Relaxed structures from a DFT study of these cases:
- HfCl4 adsorbed on a full inhibitor layer of bis(dimethylamino)dimethylsilane (bound by SiMe2(NMe2)2 → SiC4H12N* + C2H6N*; 1.1 per nm²) on bare TiN(100)
- the reaction HfCl4 → HfCl3* + Cl* at a full inhibitor layer of bis(dimethylamino)dimethylsilane (bound by SiMe2(NMe2)2 → SiC4H12N* + C2H6N*; 1.1 per nm²) on bare TiN(100)
- HfCl4 adsorbed on a full inhibitor layer of bis(dimethylamino)dimethylsilane (bound by SiMe2(NMe2)2 → SiC4H12N* + C2H6N*; 1.1 per nm²), less one molecule per cell, on bare TiN(100)
- the reaction [C2H6N]* + HfCl4 → Cl* + [C2H6N]HfCl3* at a full inhibitor layer of bis(dimethylamino)dimethylsilane (bound by SiMe2(NMe2)2 → SiC4H12N* + C2H6N*; 1.1 per nm²), less one molecule per cell, on bare TiN(100)
- the reaction HfCl4 → HfCl3* + Cl* at a full inhibitor layer of bis(dimethylamino)dimethylsilane (bound by SiMe2(NMe2)2 → SiC4H12N* + C2H6N*; 1.1 per nm²), less one molecule per cell, on bare TiN(100)

They can include metastable forms and reference structures, such as a clean host or a free molecule. Learned potentials proposed many of the starting structures, and made any amorphous part.

A slab (C12Cl4H36HfN84Si2Ti80), relaxed in r2SCAN+rVV10 with the first 80 atoms held:
219
Lattice="13.3585 0 0 0 13.3585 0 0 0 25" pbc="T T F"
N 0 0 6
N 6.679 0 6
Ti 4.676 0.668 6
Ti 11.355 0.668 6
N 2.672 1.336 6
N 9.351 1.336 6
Ti 0.668 2.004 6
Ti 7.347 2.004 6
N 5.343 2.672 6
N 12.023 2.672 6
Ti 3.34 3.34 6
Ti 10.019 3.34 6
N 1.336 4.008 6
N 8.015 4.008 6
Ti 6.011 4.676 6
Ti 12.691 4.676 6
N 4.008 5.343 6
N 10.687 5.343 6
Ti 2.004 6.011 6
Ti 8.683 6.011 6
N 0 6.679 6
N 6.679 6.679 6
Ti 4.676 7.347 6
Ti 11.355 7.347 6
N 2.672 8.015 6
N 9.351 8.015 6
Ti 0.668 8.683 6
Ti 7.347 8.683 6
N 5.343 9.351 6
N 12.023 9.351 6
Ti 3.34 10.019 6
Ti 10.019 10.019 6
N 1.336 10.687 6
N 8.015 10.687 6
Ti 6.011 11.355 6
Ti 12.691 11.355 6
N 4.008 12.023 6
N 10.687 12.023 6
Ti 2.004 12.691 6
Ti 8.683 12.691 6
Ti 0 0 8.112
Ti 6.679 0 8.112
N 4.676 0.668 8.112
N 11.355 0.668 8.112
Ti 2.672 1.336 8.112
Ti 9.351 1.336 8.112
N 0.668 2.004 8.112
N 7.347 2.004 8.112
Ti 5.343 2.672 8.112
Ti 12.023 2.672 8.112
N 3.34 3.34 8.112
N 10.019 3.34 8.112
Ti 1.336 4.008 8.112
Ti 8.015 4.008 8.112
N 6.011 4.676 8.112
N 12.691 4.676 8.112
Ti 4.008 5.343 8.112
Ti 10.687 5.343 8.112
N 2.004 6.011 8.112
N 8.683 6.011 8.112
Ti 0 6.679 8.112
Ti 6.679 6.679 8.112
N 4.676 7.347 8.112
N 11.355 7.347 8.112
Ti 2.672 8.015 8.112
Ti 9.351 8.015 8.112
N 0.668 8.683 8.112
N 7.347 8.683 8.112
Ti 5.343 9.351 8.112
Ti 12.023 9.351 8.112
N 3.34 10.019 8.112
N 10.019 10.019 8.112
Ti 1.336 10.687 8.112
Ti 8.015 10.687 8.112
N 6.011 11.355 8.112
N 12.691 11.355 8.112
Ti 4.008 12.023 8.112
Ti 10.687 12.023 8.112
N 2.004 12.691 8.112
N 8.683 12.691 8.112
Ti 4.691 0.663 10.142
Ti 11.392 0.656 10.203
N 9.359 1.338 10.231
Ti 0.664 1.958 10.211
Ti 7.318 1.986 10.216
N 5.34 2.667 10.234
N 12.031 2.667 10.23
Ti 3.36 3.339 10.231
Ti 10.032 3.35 10.224
N 1.335 4 10.236
N 8.012 4.007 10.229
Ti 5.986 4.691 10.22
Ti 12.673 4.685 10.211
N 10.687 5.343 10.245
Ti 2.025 6.033 10.201
Ti 8.7 6.028 10.243
N 13.356 6.679 10.226
Ti 11.34 7.333 10.192
N 2.677 8.026 10.24
N 9.344 8.017 10.233
Ti 0.672 8.678 10.209
Ti 7.32 8.665 10.239
N 12.022 9.359 10.239
Ti 3.372 10.012 10.22
Ti 10.013 10.001 10.223
N 1.343 10.69 10.23
N 8.014 10.683 10.24
Ti 6.013 11.359 10.245
Ti 12.698 11.393 10.2
N 10.68 12.022 10.238
Ti 1.99 12.705 10.219
Ti 8.665 12.705 10.229
N 6.672 -0.001 10.259
N 2.685 1.333 10.255
N 4.002 5.351 10.251
N 6.673 6.675 10.258
N 5.346 9.352 10.252
N 4.01 12.033 10.256
N 0.008 13.356 10.254
Ti 4.668 7.351 10.398
Ti 9.363 1.367 12.214
Ti 12.056 2.648 12.214
Ti 5.369 2.756 12.249
Ti 1.33 4.003 12.208
Ti 8.033 3.997 12.199
Ti 0.064 6.652 12.199
Ti 9.272 8.055 12.246
Ti 12.052 9.428 12.212
Ti 1.329 10.706 12.208
Ti 8.028 10.69 12.229
Ti 10.666 12.032 12.223
N 11.354 0.665 12.344
Ti 2.61 1.357 12.255
N 7.352 2.012 12.312
N 6.005 4.65 12.323
N 12.705 4.666 12.329
Ti 10.677 5.218 12.327
Ti 3.909 5.311 12.333
N 1.959 6.022 12.305
Ti 6.707 6.597 12.338
Ti 2.61 8.086 12.317
N 0.625 8.704 12.31
N 3.332 10.054 12.321
N 12.682 11.341 12.346
Ti 3.993 11.973 12.255
Ti 6.796 13.334 12.35
N 0.679 2.004 12.364
N 3.323 3.314 12.351
N 10.032 3.312 12.398
N 8.709 5.995 12.359
N 7.356 8.679 12.376
Ti 5.382 9.38 12.377
N 10.026 10.023 12.383
N 6.029 11.377 12.379
N 2.021 12.689 12.356
N 8.709 12.696 12.397
N 4.652 7.341 12.571
Ti 0.004 13.325 12.554
N 11.387 7.372 12.709
N 4.673 0.674 12.905
H 5.692 3.526 14.436
Si 11.134 7.186 14.419
H 8.667 7.925 14.435
N 13.344 13.231 14.515
Si 5.131 0.955 14.559
H 7.68 2.361 14.594
N 5.264 9.483 14.603
H 4.822 11.541 14.613
N 10.971 5.417 14.665
H 7.278 10.191 14.724
H 1.171 11.504 14.698
N 6.844 0.408 14.753
H 8.851 1.045 14.84
H 12.262 1.639 14.79
H 13.082 5.139 14.801
Hf 4.593 7.44 14.768
Cl 2.29 8.328 14.823
H 3.417 10.476 14.764
Cl 3.342 5.28 14.892
H 8.889 5.318 14.948
Cl 6.697 6.145 14.9
C 5.189 2.752 15.027
C 9.587 8.047 15.015
C 7.849 1.422 15.105
H 12.111 3.698 15.092
H 9.783 9.116 15.122
C 4.455 10.603 15.052
H 4.17 3.093 15.174
C 6.582 9.521 15.247
C 0.405 12.066 15.248
C 12.56 0.746 15.346
H 9.765 3.809 15.257
C 12.159 4.779 15.253
H 7.042 8.54 15.252
H 12.669 8.898 15.323
C 9.794 4.898 15.37
H 0.076 7.329 15.445
H 12.928 11.371 15.448
H 8.1 12.199 15.384
H 3.202 12.93 15.384
C 12.476 7.839 15.52
H 6.373 11.869 15.532
C 7.124 12.632 15.633
H 11.629 0.266 15.702
C 3.952 0.228 15.827
H 5.682 2.795 16.005
H 9.324 7.65 16.001
H 4.492 10.704 16.144
H 13.116 1.076 16.238
H 7.859 1.604 16.188
H 0.848 12.329 16.22
H 3.416 1.062 16.288
H 12.201 4.959 16.334
H 6.497 9.84 16.291
H 9.823 5.129 16.444
H 12.138 7.759 16.559
H 4.451 13.039 16.628
H 7.154 12.947 16.684
Cl 4.708 7.658 17.192

A slab (C12Cl4H36HfN84Si2Ti80), relaxed in r2SCAN+rVV10 with the first 80 atoms held:
219
Lattice="13.3585 0 0 0 13.3585 0 0 0 25" pbc="T T F"
N 0 0 6
N 6.679 0 6
Ti 4.676 0.668 6
Ti 11.355 0.668 6
N 2.672 1.336 6
N 9.351 1.336 6
Ti 0.668 2.004 6
Ti 7.347 2.004 6
N 5.343 2.672 6
N 12.023 2.672 6
Ti 3.34 3.34 6
Ti 10.019 3.34 6
N 1.336 4.008 6
N 8.015 4.008 6
Ti 6.011 4.676 6
Ti 12.691 4.676 6
N 4.008 5.343 6
N 10.687 5.343 6
Ti 2.004 6.011 6
Ti 8.683 6.011 6
N 0 6.679 6
N 6.679 6.679 6
Ti 4.676 7.347 6
Ti 11.355 7.347 6
N 2.672 8.015 6
N 9.351 8.015 6
Ti 0.668 8.683 6
Ti 7.347 8.683 6
N 5.343 9.351 6
N 12.023 9.351 6
Ti 3.34 10.019 6
Ti 10.019 10.019 6
N 1.336 10.687 6
N 8.015 10.687 6
Ti 6.011 11.355 6
Ti 12.691 11.355 6
N 4.008 12.023 6
N 10.687 12.023 6
Ti 2.004 12.691 6
Ti 8.683 12.691 6
Ti 0 0 8.112
Ti 6.679 0 8.112
N 4.676 0.668 8.112
N 11.355 0.668 8.112
Ti 2.672 1.336 8.112
Ti 9.351 1.336 8.112
N 0.668 2.004 8.112
N 7.347 2.004 8.112
Ti 5.343 2.672 8.112
Ti 12.023 2.672 8.112
N 3.34 3.34 8.112
N 10.019 3.34 8.112
Ti 1.336 4.008 8.112
Ti 8.015 4.008 8.112
N 6.011 4.676 8.112
N 12.691 4.676 8.112
Ti 4.008 5.343 8.112
Ti 10.687 5.343 8.112
N 2.004 6.011 8.112
N 8.683 6.011 8.112
Ti 0 6.679 8.112
Ti 6.679 6.679 8.112
N 4.676 7.347 8.112
N 11.355 7.347 8.112
Ti 2.672 8.015 8.112
Ti 9.351 8.015 8.112
N 0.668 8.683 8.112
N 7.347 8.683 8.112
Ti 5.343 9.351 8.112
Ti 12.023 9.351 8.112
N 3.34 10.019 8.112
N 10.019 10.019 8.112
Ti 1.336 10.687 8.112
Ti 8.015 10.687 8.112
N 6.011 11.355 8.112
N 12.691 11.355 8.112
Ti 4.008 12.023 8.112
Ti 10.687 12.023 8.112
N 2.004 12.691 8.112
N 8.683 12.691 8.112
Ti 4.676 0.67 10.131
N 6.671 0 10.248
Ti 11.391 0.658 10.201
N 9.356 1.338 10.236
Ti 0.672 1.956 10.22
Ti 7.322 2.006 10.217
N 5.343 2.667 10.234
N 12.033 2.667 10.23
Ti 3.366 3.331 10.24
Ti 10.033 3.35 10.223
N 1.338 3.999 10.237
N 8.014 4.011 10.234
Ti 5.988 4.689 10.223
Ti 12.675 4.685 10.21
N 10.687 5.341 10.244
Ti 2.028 6.029 10.203
Ti 8.699 6.025 10.247
N 0 6.677 10.225
Ti 11.34 7.333 10.204
N 2.677 8.024 10.239
N 9.343 8.015 10.232
Ti 0.672 8.676 10.207
Ti 7.322 8.668 10.238
N 12.022 9.358 10.239
Ti 3.368 10.013 10.22
Ti 10.01 10 10.223
N 1.341 10.692 10.23
N 8.012 10.684 10.237
Ti 6.003 11.343 10.228
Ti 12.695 11.393 10.201
N 10.68 12.022 10.237
Ti 1.993 12.709 10.225
Ti 8.677 12.699 10.217
N 2.685 1.334 10.252
N 4.006 5.349 10.255
N 6.675 6.676 10.26
N 5.343 9.349 10.252
N 4.007 12.034 10.256
N 0.008 13.356 10.257
Ti 4.669 7.354 10.398
Ti 9.352 1.358 12.217
Ti 12.058 2.647 12.214
Ti 1.333 4.008 12.207
Ti 8.035 3.994 12.213
Ti 0.066 6.649 12.199
Ti 9.276 8.061 12.246
Ti 12.053 9.427 12.211
Ti 1.33 10.708 12.205
Ti 8.021 10.702 12.227
Ti 10.662 12.031 12.223
Ti 6.741 13.334 12.249
N 11.347 0.665 12.338
Ti 2.604 1.361 12.273
Ti 5.395 2.746 12.267
N 3.333 3.31 12.345
N 6.016 4.661 12.325
N 12.707 4.665 12.329
Ti 10.681 5.22 12.325
Ti 3.924 5.305 12.341
N 1.967 6.015 12.317
Ti 6.709 6.612 12.344
Ti 2.607 8.075 12.315
N 0.626 8.704 12.308
N 3.326 10.054 12.314
N 12.679 11.339 12.342
Ti 3.999 11.985 12.263
N 0.676 2.002 12.369
N 7.365 2.001 12.358
N 10.036 3.31 12.394
N 8.713 5.999 12.358
N 7.355 8.689 12.372
Ti 5.376 9.397 12.384
N 10.023 10.027 12.381
N 6.021 11.382 12.355
N 2.021 12.69 12.363
N 8.684 12.7 12.388
N 4.653 7.351 12.571
Ti 13.35 13.316 12.56
N 11.39 7.37 12.702
N 4.742 0.654 12.937
H 5.579 3.656 14.32
Si 11.139 7.182 14.414
H 8.692 7.989 14.433
N 13.292 13.208 14.515
Si 4.762 1.129 14.623
N 5.245 9.534 14.596
H 3.348 10.483 14.64
H 7.473 0.276 14.742
H 2.466 2.085 14.653
N 10.955 5.414 14.657
H 1.043 11.427 14.701
H 12.169 1.595 14.758
H 13.061 5.109 14.799
Hf 4.589 7.471 14.765
Cl 2.26 8.233 14.819
H 6.96 10.754 14.818
C 5.701 2.744 14.912
Cl 3.531 5.167 14.895
H 8.869 5.328 14.922
Cl 6.767 6.359 14.902
H 4.759 11.567 14.864
H 6.771 2.545 14.991
C 9.617 8.081 15.01
H 7.248 9.013 15.032
H 12.071 3.681 15.092
H 9.848 9.144 15.118
C 4.333 10.579 15.081
H 2.42 0.391 15.159
C 3.001 1.313 15.225
H 9.73 3.815 15.246
C 6.544 9.814 15.217
C 12.134 4.761 15.251
H 12.709 8.862 15.327
C 0.359 12.063 15.276
C 12.62 0.801 15.359
C 9.768 4.904 15.354
H 0.066 7.271 15.484
C 12.482 7.81 15.529
H 12.869 11.43 15.591
N 5.606 0.069 15.715
C 7.054 0.071 15.735
H 11.802 0.338 15.938
H 5.343 3.057 15.899
H 9.342 7.692 15.995
H 13.305 1.273 16.083
H 7.439 12.453 16.051
H 4.222 10.503 16.17
H 0.897 12.351 16.193
H 2.974 1.668 16.259
H 12.179 4.943 16.331
H 6.435 9.926 16.303
H 7.468 0.827 16.42
H 9.788 5.14 16.426
H 12.114 7.75 16.56
H 3.985 12.963 16.975
C 5.064 13.105 17.024
Cl 4.693 7.713 17.185
H 5.501 12.171 17.392
H 5.276 0.529 17.769

A slab (C12H36N84Si2Ti80), relaxed in r2SCAN+rVV10 with the first 80 atoms held:
214
Lattice="13.3585 0 0 0 13.3585 0 0 0 25" pbc="T T F"
N 0 0 6
N 6.679 0 6
Ti 4.676 0.668 6
Ti 11.355 0.668 6
N 2.672 1.336 6
N 9.351 1.336 6
Ti 0.668 2.004 6
Ti 7.347 2.004 6
N 5.343 2.672 6
N 12.023 2.672 6
Ti 3.34 3.34 6
Ti 10.019 3.34 6
N 1.336 4.008 6
N 8.015 4.008 6
Ti 6.011 4.676 6
Ti 12.691 4.676 6
N 4.008 5.343 6
N 10.687 5.343 6
Ti 2.004 6.011 6
Ti 8.683 6.011 6
N 0 6.679 6
N 6.679 6.679 6
Ti 4.676 7.347 6
Ti 11.355 7.347 6
N 2.672 8.015 6
N 9.351 8.015 6
Ti 0.668 8.683 6
Ti 7.347 8.683 6
N 5.343 9.351 6
N 12.023 9.351 6
Ti 3.34 10.019 6
Ti 10.019 10.019 6
N 1.336 10.687 6
N 8.015 10.687 6
Ti 6.011 11.355 6
Ti 12.691 11.355 6
N 4.008 12.023 6
N 10.687 12.023 6
Ti 2.004 12.691 6
Ti 8.683 12.691 6
Ti 0 0 8.112
Ti 6.679 0 8.112
N 4.676 0.668 8.112
N 11.355 0.668 8.112
Ti 2.672 1.336 8.112
Ti 9.351 1.336 8.112
N 0.668 2.004 8.112
N 7.347 2.004 8.112
Ti 5.343 2.672 8.112
Ti 12.023 2.672 8.112
N 3.34 3.34 8.112
N 10.019 3.34 8.112
Ti 1.336 4.008 8.112
Ti 8.015 4.008 8.112
N 6.011 4.676 8.112
N 12.691 4.676 8.112
Ti 4.008 5.343 8.112
Ti 10.687 5.343 8.112
N 2.004 6.011 8.112
N 8.683 6.011 8.112
Ti 0 6.679 8.112
Ti 6.679 6.679 8.112
N 4.676 7.347 8.112
N 11.355 7.347 8.112
Ti 2.672 8.015 8.112
Ti 9.351 8.015 8.112
N 0.668 8.683 8.112
N 7.347 8.683 8.112
Ti 5.343 9.351 8.112
Ti 12.023 9.351 8.112
N 3.34 10.019 8.112
N 10.019 10.019 8.112
Ti 1.336 10.687 8.112
Ti 8.015 10.687 8.112
N 6.011 11.355 8.112
N 12.691 11.355 8.112
Ti 4.008 12.023 8.112
Ti 10.687 12.023 8.112
N 2.004 12.691 8.112
N 8.683 12.691 8.112
Ti 11.38 0.66 10.201
N 2.672 1.333 10.226
N 9.358 1.338 10.236
Ti 0.661 1.966 10.224
Ti 7.338 2.005 10.213
N 5.341 2.668 10.229
N 12.023 2.673 10.234
Ti 3.339 3.317 10.218
Ti 10.023 3.356 10.228
N 1.329 4.002 10.235
N 8.017 4.011 10.228
Ti 6.012 4.674 10.212
Ti 12.671 4.695 10.239
N 4.007 5.348 10.232
N 10.689 5.345 10.24
Ti 1.998 6.018 10.219
Ti 8.716 6.012 10.227
N -0.001 6.681 10.231
N 6.684 6.679 10.231
Ti 11.357 7.334 10.212
Ti 4.678 7.378 10.19
N 2.673 8.024 10.227
N 9.346 8.017 10.236
Ti 0.662 8.675 10.223
Ti 7.322 8.696 10.222
N 12.028 9.357 10.237
Ti 3.381 10.031 10.24
Ti 10.028 10.007 10.216
N 1.346 10.687 10.244
N 8.014 10.687 10.237
Ti 5.988 11.339 10.228
Ti 12.701 11.388 10.214
N 10.684 12.024 10.235
Ti 2.007 12.704 10.245
Ti 8.675 12.692 10.217
N 6.676 13.354 10.24
Ti 4.669 0.655 10.254
N 5.346 9.35 10.261
N 4.006 12.025 10.268
N 0.004 13.356 10.258
Ti 2.557 1.372 12.239
Ti 9.358 1.362 12.22
Ti 12.045 2.657 12.223
Ti 5.387 2.773 12.214
Ti 1.338 4.022 12.21
Ti 8.013 4.007 12.216
Ti 3.985 5.352 12.214
Ti 6.68 6.646 12.213
Ti 0.101 6.658 12.237
Ti 2.68 8.035 12.221
Ti 9.273 8.056 12.22
Ti 12.048 9.436 12.215
Ti 1.336 10.689 12.223
Ti 8.013 10.69 12.223
Ti 10.657 12.03 12.222
Ti 6.777 13.35 12.224
N 11.333 0.671 12.327
Ti 10.642 5.232 12.319
N 4.672 7.308 12.281
Ti 4.027 11.907 12.348
N 0.652 2.014 12.368
N 7.347 2.007 12.377
N 3.34 3.348 12.364
N 10.018 3.32 12.403
N 6.012 4.687 12.396
N 12.697 4.68 12.381
N 2.017 6.015 12.395
N 8.682 6.02 12.366
N 0.668 8.692 12.381
N 7.356 8.672 12.378
N 3.339 10.008 12.388
N 10.019 10.02 12.381
N 12.682 11.345 12.365
N 6.03 11.355 12.369
N 2.014 12.686 12.361
N 8.687 12.697 12.396
Ti 5.364 9.292 12.505
Ti 13.324 13.315 12.523
N 4.686 0.717 12.613
N 11.364 7.379 12.692
Si 4.399 0.714 14.323
Si 11.385 7.109 14.398
H 1.867 1.285 14.517
N 5.205 8.905 14.492
N 13.173 13.314 14.525
H 3.115 8.696 14.556
H 12.96 2.029 14.701
N 10.694 5.477 14.674
H 0.519 6.503 14.663
N 4.244 12.356 14.738
C 2.84 1.568 14.943
H 2.946 2.654 14.93
H 12.539 4.469 14.878
H 8.691 6.142 14.857
H 4.018 7.187 14.886
H 0.016 11.249 14.875
H 6.344 12.13 14.939
H 2.143 12.332 14.944
H 5.801 2.626 15.034
C 4.023 8.289 15.026
H 9.336 8.454 14.991
H 7.238 9.028 14.98
H 6.78 1.167 15.072
H 8.934 4.412 15.115
C 13.113 7.132 15.141
H 6.577 7.381 15.069
H 0.142 8.154 15.144
H 11.526 1.103 15.215
C 12.635 1.108 15.196
H 11.099 3.484 15.179
C 6.346 8.458 15.246
C 5.78 1.555 15.275
C 11.546 4.473 15.321
C 9.363 5.407 15.291
C 10.367 8.36 15.346
H 10.816 9.355 15.264
C 12.91 12.136 15.313
H 2.971 10.816 15.377
C 3.024 11.907 15.424
H 11.824 11.92 15.397
H 5.383 10.757 15.473
C 5.426 11.846 15.458
H 2.76 1.246 15.989
H 3.913 8.467 16.109
H 12.972 1.172 16.245
H 13.053 6.786 16.178
H 6.187 8.555 16.333
H 13.286 12.244 16.344
H 5.589 1.476 16.35
H 11.631 4.653 16.402
H 9.419 5.56 16.377
H 10.32 8.093 16.407
H 3.024 12.199 16.484
H 5.462 12.246 16.48

A slab (C12Cl4H36HfN84Si2Ti80), relaxed in r2SCAN+rVV10 with the first 80 atoms held:
219
Lattice="13.3585 0 0 0 13.3585 0 0 0 25" pbc="T T F"
N 0 0 6
N 6.679 0 6
Ti 4.676 0.668 6
Ti 11.355 0.668 6
N 2.672 1.336 6
N 9.351 1.336 6
Ti 0.668 2.004 6
Ti 7.347 2.004 6
N 5.343 2.672 6
N 12.023 2.672 6
Ti 3.34 3.34 6
Ti 10.019 3.34 6
N 1.336 4.008 6
N 8.015 4.008 6
Ti 6.011 4.676 6
Ti 12.691 4.676 6
N 4.008 5.343 6
N 10.687 5.343 6
Ti 2.004 6.011 6
Ti 8.683 6.011 6
N 0 6.679 6
N 6.679 6.679 6
Ti 4.676 7.347 6
Ti 11.355 7.347 6
N 2.672 8.015 6
N 9.351 8.015 6
Ti 0.668 8.683 6
Ti 7.347 8.683 6
N 5.343 9.351 6
N 12.023 9.351 6
Ti 3.34 10.019 6
Ti 10.019 10.019 6
N 1.336 10.687 6
N 8.015 10.687 6
Ti 6.011 11.355 6
Ti 12.691 11.355 6
N 4.008 12.023 6
N 10.687 12.023 6
Ti 2.004 12.691 6
Ti 8.683 12.691 6
Ti 0 0 8.112
Ti 6.679 0 8.112
N 4.676 0.668 8.112
N 11.355 0.668 8.112
Ti 2.672 1.336 8.112
Ti 9.351 1.336 8.112
N 0.668 2.004 8.112
N 7.347 2.004 8.112
Ti 5.343 2.672 8.112
Ti 12.023 2.672 8.112
N 3.34 3.34 8.112
N 10.019 3.34 8.112
Ti 1.336 4.008 8.112
Ti 8.015 4.008 8.112
N 6.011 4.676 8.112
N 12.691 4.676 8.112
Ti 4.008 5.343 8.112
Ti 10.687 5.343 8.112
N 2.004 6.011 8.112
N 8.683 6.011 8.112
Ti 0 6.679 8.112
Ti 6.679 6.679 8.112
N 4.676 7.347 8.112
N 11.355 7.347 8.112
Ti 2.672 8.015 8.112
Ti 9.351 8.015 8.112
N 0.668 8.683 8.112
N 7.347 8.683 8.112
Ti 5.343 9.351 8.112
Ti 12.023 9.351 8.112
N 3.34 10.019 8.112
N 10.019 10.019 8.112
Ti 1.336 10.687 8.112
Ti 8.015 10.687 8.112
N 6.011 11.355 8.112
N 12.691 11.355 8.112
Ti 4.008 12.023 8.112
Ti 10.687 12.023 8.112
N 2.004 12.691 8.112
N 8.683 12.691 8.112
N 6.681 0.006 10.228
Ti 4.69 0.67 10.241
Ti 11.391 0.656 10.2
N 2.679 1.342 10.243
N 9.363 1.34 10.232
Ti 0.663 1.981 10.204
Ti 7.329 1.986 10.224
N 5.338 2.681 10.239
N 12.024 2.67 10.228
Ti 3.329 3.361 10.229
Ti 10.028 3.355 10.223
N 8.011 4.008 10.234
Ti 5.995 4.697 10.232
Ti 12.705 4.677 10.227
N 10.693 5.338 10.242
Ti 2.018 6.01 10.232
Ti 8.694 6.027 10.24
N 0.001 6.674 10.239
Ti 11.343 7.326 10.217
N 2.675 8.017 10.241
N 9.352 8.015 10.227
Ti 0.674 8.669 10.217
Ti 7.342 8.663 10.226
N 12.023 9.353 10.237
Ti 3.35 10.016 10.215
Ti 10.017 10.004 10.217
N 1.336 10.688 10.226
N 8.018 10.686 10.23
Ti 6.02 11.387 10.215
Ti 12.699 11.384 10.194
N 4 12.031 10.238
N 10.684 12.022 10.232
Ti 1.975 12.708 10.209
Ti 8.67 12.706 10.217
N 0 13.357 10.242
N 1.335 4.003 10.27
N 4.005 5.352 10.267
N 6.675 6.682 10.254
N 5.345 9.349 10.255
Ti 4.665 7.346 10.387
Ti 2.574 1.373 12.233
Ti 9.365 1.363 12.215
Ti 12.054 2.648 12.213
Ti 5.375 2.762 12.237
Ti 8.025 3.998 12.213
Ti 0.074 6.641 12.224
Ti 9.275 8.07 12.241
Ti 12.052 9.427 12.209
Ti 1.328 10.701 12.208
Ti 8.035 10.696 12.216
Ti 3.962 11.964 12.225
Ti 10.663 12.029 12.214
N 11.35 0.663 12.341
N 0.643 1.963 12.271
N 3.349 3.322 12.315
N 12.694 4.664 12.341
Ti 10.662 5.219 12.32
N 8.71 6.005 12.349
Ti 6.719 6.623 12.338
Ti 2.611 8.099 12.312
N 0.624 8.7 12.325
Ti 5.399 9.428 12.262
N 3.333 10.061 12.339
N 12.68 11.34 12.329
N 2.008 12.694 12.34
Ti 6.8 13.323 12.302
N 7.352 2.013 12.357
N 10.026 3.312 12.393
Ti 1.33 3.982 12.413
N 6.018 4.671 12.366
Ti 3.942 5.341 12.372
N 1.976 6.018 12.365
N 7.36 8.711 12.376
N 10.029 10.028 12.376
N 6.014 11.372 12.363
N 8.714 12.695 12.383
N 4.671 7.385 12.509
N 4.667 0.678 12.649
Ti 13.347 13.317 12.551
N 11.371 7.363 12.669
Si 4.956 0.63 14.371
Si 11.123 7.169 14.382
H 8.749 8.229 14.48
N 13.308 13.168 14.503
N 6.638 0.038 14.607
N 10.817 5.424 14.632
H 5.45 3.114 14.702
Hf 4.661 7.64 14.668
H 1.104 11.413 14.679
H 12.311 1.615 14.84
H 7.513 1.959 14.805
Cl 1.388 3.344 14.773
H 8.722 5.341 14.764
H 12.895 5.015 14.864
Cl 6.824 6.538 14.911
Cl 2.366 8.459 14.862
H 6.078 11.364 14.895
H 3.744 11.794 14.85
H 8.625 0.592 15.015
Cl 3.785 5.399 14.959
C 9.697 8.195 15.028
H 11.836 3.644 15.091
H 7.809 11.706 15.066
H 2.754 13.231 15.148
C 7.61 0.958 15.217
C 4.855 2.309 15.157
H 3.819 2.656 15.175
H 9.57 3.853 15.214
H 0.148 7.137 15.209
H 10.04 9.225 15.16
C 0.3 11.956 15.194
C 3.769 12.828 15.225
C 12.494 0.66 15.334
C 11.937 4.717 15.268
C 9.59 4.946 15.272
H 12.797 8.738 15.287
H 12.801 11.262 15.287
C 6.799 12.092 15.259
C 12.58 7.673 15.416
H 11.514 0.201 15.563
H 7.285 9.143 15.712
H 9.417 7.798 16.009
H 5.209 2.244 16.191
N 5.24 8.928 16.201
H 0.668 12.157 16.211
H 12.99 0.888 16.288
H 7.482 1.003 16.306
H 9.54 5.229 16.331
H 6.688 12.19 16.346
H 4.023 12.754 16.287
H 11.939 4.879 16.354
H 12.344 7.509 16.473
C 6.625 9.175 16.576
H 6.731 10.16 17.046
H 3.333 9.282 17.053
H 6.989 8.434 17.304
C 4.387 9.458 17.255
H 4.535 10.543 17.374
H 4.628 8.998 18.225
